Relaxed crystal structures

ZrNi8Zn5Ga2Al2 (Amm2), relaxed in r2SCAN:
{"group": "Amm2", "cell": {"a": 3.976, "b": 3.983, "c": 28.6}, "sites": [["Zr", "2a", 0, 0, -0.0048], ["Ga", "2b", 0.5, 0, 0.5087], ["Ni", "2b", 0.5, 0, 0.0618], ["Ni", "2a", 0, 0, 0.5618], ["Zn", "2a", 0, 0, 0.1132], ["Zn", "2b", 0.5, 0, 0.6139], ["Ni", "2b", 0.5, 0, 0.1659], ["Ni", "2a", 0, 0, 0.6661], ["Al", "2a", 0, 0, 0.216], ["Al", "2b", 0.5, 0, 0.716], ["Ni", "2b", 0.5, 0, 0.2655], ["Ni", "2a", 0, 0, 0.7662], ["Zn", "2a", 0, 0, 0.3189], ["Zn", "2b", 0.5, 0, 0.8185], ["Ni", "2b", 0.5, 0, 0.3674], ["Ni", "2a", 0, 0, 0.8738], ["Zn", "2a", 0, 0, 0.4227], ["Ga", "2b", 0.5, 0, 0.9217]]}

TiCoNi13Zn8GaAl6 (Amm2), relaxed in r2SCAN:
{"group": "Amm2", "cell": {"a": 3.998, "b": 3.999, "c": 44.847}, "sites": [["Ti", "2a", 0, 0, -0.0021], ["Ga", "2b", 0.5, 0, 0.5], ["Co", "2b", 0.5, 0, 0.0332], ["Ni", "2a", 0, 0, 0.534], ["Al", "2a", 0, 0, 0.0661], ["Al", "2b", 0.5, 0, 0.5665], ["Ni", "2b", 0.5, 0, 0.098], ["Ni", "2a", 0, 0, 0.5984], ["Zn", "2a", 0, 0, 0.1314], ["Zn", "2b", 0.5, 0, 0.6315], ["Ni", "2b", 0.5, 0, 0.1644], ["Ni", "2a", 0, 0, 0.6646], ["Al", "2a", 0, 0, 0.1962], ["Al", "2b", 0.5, 0, 0.6962], ["Ni", "2b", 0.5, 0, 0.2278], ["Ni", "2a", 0, 0, 0.7279], ["Zn", "2a", 0, 0, 0.2611], ["Zn", "2b", 0.5, 0, 0.7612], ["Ni", "2b", 0.5, 0, 0.2943], ["Ni", "2a", 0, 0, 0.7946], ["Al", "2a", 0, 0, 0.326], ["Al", "2b", 0.5, 0, 0.826], ["Ni", "2b", 0.5, 0, 0.3576], ["Ni", "2a", 0, 0, 0.858], ["Zn", "2a", 0, 0, 0.391], ["Zn", "2b", 0.5, 0, 0.891], ["Ni", "2b", 0.5, 0, 0.4223], ["Ni", "2a", 0, 0, 0.9244], ["Zn", "2a", 0, 0, 0.4557], ["Zn", "2b", 0.5, 0, 0.9555]]}

Ti2FeNi13Zn8Ga2Al4 (Amm2), relaxed in r2SCAN:
{"group": "Amm2", "cell": {"a": 4.055, "b": 4.059, "c": 43.875}, "sites": [["Ti", "2a", 0, 0, -0.001], ["Ga", "2b", 0.5, 0, 0.5001], ["Fe", "2b", 0.5, 0, 0.033], ["Ni", "2a", 0, 0, 0.5341], ["Ga", "2a", 0, 0, 0.0679], ["Ti", "2b", 0.5, 0, 0.5681], ["Ni", "2b", 0.5, 0, 0.1015], ["Ni", "2a", 0, 0, 0.6022], ["Zn", "2a", 0, 0, 0.1346], ["Zn", "2b", 0.5, 0, 0.6348], ["Ni", "2b", 0.5, 0, 0.1676], ["Ni", "2a", 0, 0, 0.6678], ["Al", "2a", 0, 0, 0.1993], ["Al", "2b", 0.5, 0, 0.6994], ["Ni", "2b", 0.5, 0, 0.231], ["Ni", "2a", 0, 0, 0.7311], ["Zn", "2a", 0, 0, 0.2639], ["Zn", "2b", 0.5, 0, 0.764], ["Ni", "2b", 0.5, 0, 0.2969], ["Ni", "2a", 0, 0, 0.797], ["Al", "2a", 0, 0, 0.3284], ["Al", "2b", 0.5, 0, 0.8285], ["Ni", "2b", 0.5, 0, 0.3601], ["Ni", "2a", 0, 0, 0.8602], ["Zn", "2a", 0, 0, 0.3932], ["Zn", "2b", 0.5, 0, 0.8933], ["Ni", "2b", 0.5, 0, 0.4245], ["Ni", "2a", 0, 0, 0.9261], ["Zn", "2a", 0, 0, 0.457], ["Zn", "2b", 0.5, 0, 0.9573]]}
